Relaxed crystal structures

VMo2Tc (Fm-3m), relaxed in r2SCAN:
{"group": "Fm-3m", "cell": {"a": 6.168}, "sites": [["V", "4a", 0, 0, 0], ["Tc", "4b", 0.5, 0.5, 0.5], ["Mo", "8c", 0.25, 0.25, 0.25]]}

Nb3Mo2Tc3 (Pmmm), relaxed in r2SCAN:
{"group": "Pmmm", "cell": {"a": 3.169, "b": 4.468, "c": 8.988}, "sites": [["Mo", "1a", 0, 0, 0], ["Mo", "1f", 0.5, 0.5, 0], ["Nb", "2r", 0, 0.5, 0.2489], ["Tc", "2s", 0.5, 0, 0.2484], ["Nb", "1c", 0, 0, 0.5], ["Tc", "1h", 0.5, 0.5, 0.5]]}

Ta2MoTc2 (Cmmm), relaxed in r2SCAN:
{"group": "Cmmm", "cell": {"a": 4.468, "b": 22.458, "c": 3.167}, "sites": [["Mo", "2a", 0, 0, 0], ["Mo", "2c", 0.5, 0, 0.5], ["Ta", "4i", 0, 0.1998, 0], ["Ta", "4i", 0, 0.4002, 0], ["Tc", "4j", 0, 0.0996, 0.5], ["Tc", "4j", 0, 0.2999, 0.5]]}

V3Mo2Tc3 (Pmmm), relaxed in revTPSS:
{"group": "Pmmm", "cell": {"a": 3.033, "b": 4.288, "c": 8.596}, "sites": [["Mo", "1a", 0, 0, 0], ["Mo", "1f", 0.5, 0.5, 0], ["V", "2r", 0, 0.5, 0.2552], ["Tc", "2s", 0.5, 0, 0.2572], ["V", "1c", 0, 0, 0.5], ["Tc", "1h", 0.5, 0.5, 0.5]]}

Nb2MoTc2 (P4mm), relaxed in r2SCAN:
{"group": "P4mm", "cell": {"a": 3.17, "c": 15.866}, "sites": [["Nb", "1a", 0, 0, 0], ["Tc", "1b", 0.5, 0.5, 0.0998], ["Nb", "1a", 0, 0, 0.2004], ["Tc", "1b", 0.5, 0.5, 0.3003], ["Nb", "1a", 0, 0, 0.4006], ["Tc", "1b", 0.5, 0.5, 0.501], ["Nb", "1a", 0, 0, 0.601], ["Tc", "1b", 0.5, 0.5, 0.7005], ["Mo", "1a", 0, 0, 0.8004], ["Mo", "1b", 0.5, 0.5, 0.8957]]}

Ta9Mo2Tc9 (Pmmm), relaxed in r2SCAN:
{"group": "Pmmm", "cell": {"a": 3.169, "b": 4.475, "c": 22.442}, "sites": [["Mo", "1a", 0, 0, 0], ["Mo", "1f", 0.5, 0.5, 0], ["Ta", "2r", 0, 0.5, 0.0999], ["Tc", "2s", 0.5, 0, 0.0995], ["Ta", "2q", 0, 0, 0.1999], ["Tc", "2t", 0.5, 0.5, 0.2], ["Ta", "2r", 0, 0.5, 0.3], ["Tc", "2s", 0.5, 0, 0.2999], ["Ta", "2q", 0, 0, 0.4001], ["Tc", "2t", 0.5, 0.5, 0.3999], ["Ta", "1g", 0, 0.5, 0.5], ["Tc", "1d", 0.5, 0, 0.5]]}

MoZnGa2 (I4/mmm), relaxed in OFR2:
{"group": "I4/mmm", "cell": {"a": 3.722, "c": 8.316}, "sites": [["Mo", "2a", 0, 0, 0], ["Zn", "2b", 0, 0, 0.5], ["Ga", "4d", 0, 0.5, 0.25]]}

Ta3MoTc3 (Cmmm), relaxed in r2SCAN:
{"group": "Cmmm", "cell": {"a": 4.47, "b": 31.443, "c": 3.168}, "sites": [["Mo", "2a", 0, 0, 0], ["Mo", "2c", 0.5, 0, 0.5], ["Ta", "4i", 0, 0.1428, 0], ["Ta", "4i", 0, 0.2857, 0], ["Ta", "4i", 0, 0.4286, 0], ["Tc", "4j", 0, 0.0711, 0.5], ["Tc", "4j", 0, 0.2143, 0.5], ["Tc", "4j", 0, 0.3571, 0.5]]}
